Relaxed surfaces of AlNaK2H2F4 (I4/mmm)

Miller indices refer to the conventional cell with roughly a = 5.7 Å, c = 8.1 Å. A slab's termination, or an adsorbate's site, needn't be the most stable one. Unless it was free, the lattice is the bulk crystal's, which may come from another functional.

A (101) slab (6 Al, 24 F, 12 H, 12 K and 6 Na atoms), relaxed in r2SCAN+rVV10:
60
Lattice="5.743 0 0 0 9.6981 0 0 0 29.4432" pbc="T T F"
Na 0 3.194 7.956
H 2.872 0.108 9.006
F 1.569 2.277 8.974
F 4.174 2.277 8.974
H 0 4.921 9.02
K 2.872 4.904 9.134
F 1.303 7.047 9.136
F 4.44 7.047 9.136
K 0 9.388 9.051
Al 2.872 1.457 9.998
Al 0 6.298 10.109
H 2.872 2.833 11.036
F 1.558 0.706 11.083
F 4.185 0.706 11.083
K 2.872 7.923 11.144
F 1.275 5.458 11.151
F 4.468 5.458 11.151
H 0 7.634 11.187
K 0 2.998 11.307
Na 2.872 4.592 12.439
Na 0 9.459 12.408
K 2.872 1.32 13.541
K 0 6.178 13.56
H 0 1.524 13.708
F 1.301 3.659 13.696
F 4.442 3.659 13.696
H 2.872 6.388 13.686
F 1.574 8.541 13.669
F 4.169 8.541 13.669
Al 0 2.883 14.745
Al 2.872 7.758 14.699
F 1.571 6.982 15.747
F 4.172 6.982 15.747
H 2.872 9.118 15.735
F 1.298 2.1 15.774
F 4.445 2.1 15.774
H 0 4.253 15.757
K 2.872 4.464 15.883
K 0 9.321 15.902
Na 2.872 1.182 17.035
Na 0 6.05 17.005
K 2.872 7.643 18.136
K 0 2.718 18.3
H 2.872 3.008 18.256
F 1.596 5.184 18.292
F 4.147 5.184 18.292
F 1.314 0.237 18.361
F 4.429 0.237 18.361
H 0 7.809 18.407
Al 2.872 4.343 19.334
Al 0 9.184 19.445
F 1.568 3.594 20.307
F 4.175 3.594 20.307
K 0 5.737 20.309
H 0 0.835 20.437
K 2.872 1.253 20.392
H 2.872 5.721 20.424
F 1.303 8.364 20.47
F 4.44 8.364 20.47
Na 2.872 7.448 21.487

A (001) slab (3 Al, 12 F, 6 H, 6 K and 3 Na atoms), relaxed in r2SCAN+rVV10 with the first 10 atoms held:
30
Lattice="5.743 0 0 0 5.743 0 0 0 25.5762" pbc="T T F"
Na 0 0 11.687
F 1.572 1.572 11.687
F 4.171 1.572 11.687
Al 2.872 2.872 11.687
F 1.572 4.171 11.687
F 4.171 4.171 11.687
H 2.872 2.872 13.393
K 2.872 0 13.641
K 0 2.872 13.641
H 0 0 13.889
Na 2.872 2.872 7.58
F 1.243 1.243 7.761
F 4.5 1.243 7.761
F 1.243 4.5 7.761
F 4.5 4.5 7.761
Al 0 0 8.017
H 0 0 9.64
K 2.872 0 9.687
K 0 2.872 9.687
H 2.872 2.872 9.956
Al 0 0 15.598
F 1.297 1.297 15.594
F 4.446 1.297 15.594
F 1.297 4.446 15.594
F 4.446 4.446 15.594
Na 2.872 2.872 15.675
H 0 0 17.334
K 2.872 0 17.486
K 0 2.872 17.486
H 2.872 2.872 17.97

A (111) slab (6 Al, 24 F, 12 H, 12 K and 6 Na atoms), relaxed in r2SCAN+rVV10:
60
Lattice="8.1218 0 0 4.0609 8.8069 0 0 0 26.3703" pbc="T T F"
H 8.199 0.608 7.41
K 10.061 4.611 7.947
F 8.361 6.378 8.618
Al 8.172 1.562 8.716
F 1.911 1.732 8.669
Na 4.154 1.69 8.777
F 6.342 1.436 8.871
F 3.959 5.998 8.937
H 8.082 3.183 9.006
K 6.157 7.539 9.418
H 4.034 3.589 9.656
K 10.193 7.709 9.718
F 8.314 0.696 10.261
Na 8.061 5.095 10.392
F 10.311 5.002 10.547
Al 4.049 5.075 10.497
F 4.039 0.515 10.634
F 5.868 5.101 10.553
K 2.082 2.386 11.416
K 6.052 2.431 11.409
H 4.004 6.555 11.356
H 8.143 6.991 11.603
F 4.057 4.164 12.104
Na 4.086 8.515 12.277
F 6.294 8.519 12.317
Al 8.121 8.527 12.313
F 9.968 8.577 12.291
F 8.092 3.954 12.375
H 4.054 1.261 13.05
K 10.143 5.847 13.185
K 6.101 5.872 13.185
H 8.129 1.65 13.321
F 8.152 7.764 13.996
F 6.276 3.141 14.079
F 1.828 3.2 14.053
Na 4.035 3.204 14.093
Al 8.122 3.191 14.058
F 4.065 7.554 14.266
H 8.101 4.728 14.767
K 1.979 0.525 14.954
K 6.13 0.48 14.961
H 4.118 5.164 15.014
F 8.144 2.396 15.736
F 10.376 6.617 15.817
F 5.932 6.716 15.823
Al 4.073 6.643 15.873
Na 8.183 6.623 15.978
F 3.869 2.215 16.109
K 6.05 4.009 16.652
H 4.088 8.13 16.714
K 1.964 4.18 16.952
F 4.163 5.72 17.433
H 8.161 8.535 17.364
F 5.841 1.476 17.499
Na 8.029 1.222 17.593
F 2.15 1.179 17.701
Al 4.011 1.35 17.654
F 7.883 5.341 17.753
K 6.183 7.108 18.423
H 3.984 2.303 18.96
